Relaxed structures from a DFT study of the aqueous cleavage of the Si-C bond of Si(CH3)2(OH)-CH3 (a cluster model of a low-k organosilicate) by HF; 3 further explicit waters

They can include metastable forms and fragments. Learned potentials proposed many of the starting structures.

The reactants' complex (3 C, 1 F, 17 H, 4 O and 1 Si atoms, singlet), relaxed in B3LYP-D4 in a continuum of water:
26
pbc="F F F"
C -0.363 0.68 -2.722
Si 0.591 0.13 -1.22
C 0.846 1.54 -0.023
O -0.376 -1.041 -0.488
C 2.228 -0.64 -1.679
F -2.608 0.746 2.327
O -0.104 0.222 3.322
O -2.823 -0.32 0.185
O 0.542 -2 1.855
H -1.341 1.101 -2.437
H 0.195 1.458 -3.269
H -0.538 -0.162 -3.411
H 1.4 1.206 0.87
H -0.119 1.956 0.31
H 1.424 2.352 -0.495
H -1.914 -0.638 -0.1
H 2.886 0.105 -2.156
H 2.092 -1.477 -2.383
H 2.747 -1.024 -0.784
H 0.368 -1.21 2.428
H -0.995 0.457 2.984
H 0.468 0.95 3.031
H -3.385 -1.11 0.234
H -2.713 0.276 1.413
H 1.505 -2.111 1.862
H -0.013 -1.445 0.347

The products' complex (3 C, 1 F, 17 H, 4 O and 1 Si atoms, singlet), relaxed in B3LYP-D4 in a continuum of water:
26
pbc="F F F"
C 0.157 -1.829 1.869
Si 0.906 -1.836 0.18
C 2.625 -1.177 0.048
O -0.041 -1.064 -0.921
C -0.005 1.991 1.242
F 0.97 -3.409 -0.29
O 0.395 1.32 -2.204
O -2.613 -0.497 -0.561
O -2.252 1.941 -1.756
H 0.103 -0.801 2.259
H -0.864 -2.245 1.849
H 0.763 -2.432 2.565
H 2.651 -0.123 0.369
H 3.315 -1.751 0.687
H 2.987 -1.23 -0.991
H -1.017 -0.932 -0.743
H 0.045 2.141 2.33
H 0.93 1.532 0.891
H -0.148 2.96 0.741
H -0.846 1.326 1.001
H 0.581 1.142 -3.138
H 0.344 0.431 -1.779
H -2.579 0.421 -0.932
H -2.829 -0.385 0.378
H -1.29 1.814 -1.949
H -2.288 2.692 -1.144

An intermediate (3 C, 1 F, 17 H, 4 O and 1 Si atoms, singlet), relaxed in B3LYP-D4 in a continuum of water:
26
pbc="F F F"
C -1.062 -0.159 1.045
Si 0.723 -0.183 1.432
C 1.329 0.161 3.118
O 1.756 -0.727 0.385
C 1.155 2.595 0.46
F 1.265 -1.396 -1.813
O -0.861 -3.085 -1.338
O -0.531 0.368 -2.73
O -2.759 -1.118 -2.096
H -1.587 0.57 1.679
H -1.466 -1.165 1.257
H -1.23 0.064 -0.018
H 1.175 -0.753 3.722
H 0.75 0.975 3.579
H 2.401 0.406 3.117
H -0.443 1.163 -2.183
H 1.125 3.688 0.341
H 0.811 2.122 -0.47
H 0.475 2.353 1.296
H -2.019 -0.519 -2.363
H -1.599 -2.487 -1.584
H -0.062 -2.547 -1.519
H 0.175 -0.243 -2.406
H 2.184 2.285 0.69
H -3.231 -1.319 -2.918
H 1.525 -1.048 -0.682

An intermediate (3 C, 1 F, 17 H, 4 O and 1 Si atoms, singlet), relaxed in B3LYP-D4 in a continuum of water:
26
pbc="F F F"
C 0.479 1.164 2.323
Si -0.794 0.584 1.142
C -2.335 1.53 0.902
O -0.91 -0.992 0.93
C 0.604 1.376 -0.792
F -1.904 0.025 -2.007
O -0.36 -1.781 -2.658
O 1.129 -2.536 1.054
O 2.004 -1.956 -1.416
H 1.424 0.613 2.203
H 0.657 2.244 2.224
H 0.083 0.964 3.335
H -2.963 1.391 1.8
H -2.872 1.166 0.016
H -2.111 2.603 0.796
H -0.102 -1.612 1.04
H 0.802 1.535 -1.864
H 1.414 0.766 -0.373
H 0.533 2.357 -0.305
H -0.373 0.832 -0.875
H -0.284 -1.747 -3.622
H -1.011 -1.016 -2.399
H 1.778 -2.252 1.717
H 1.546 -2.338 0.168
H 2.426 -1.084 -1.433
H 1.14 -1.837 -1.905
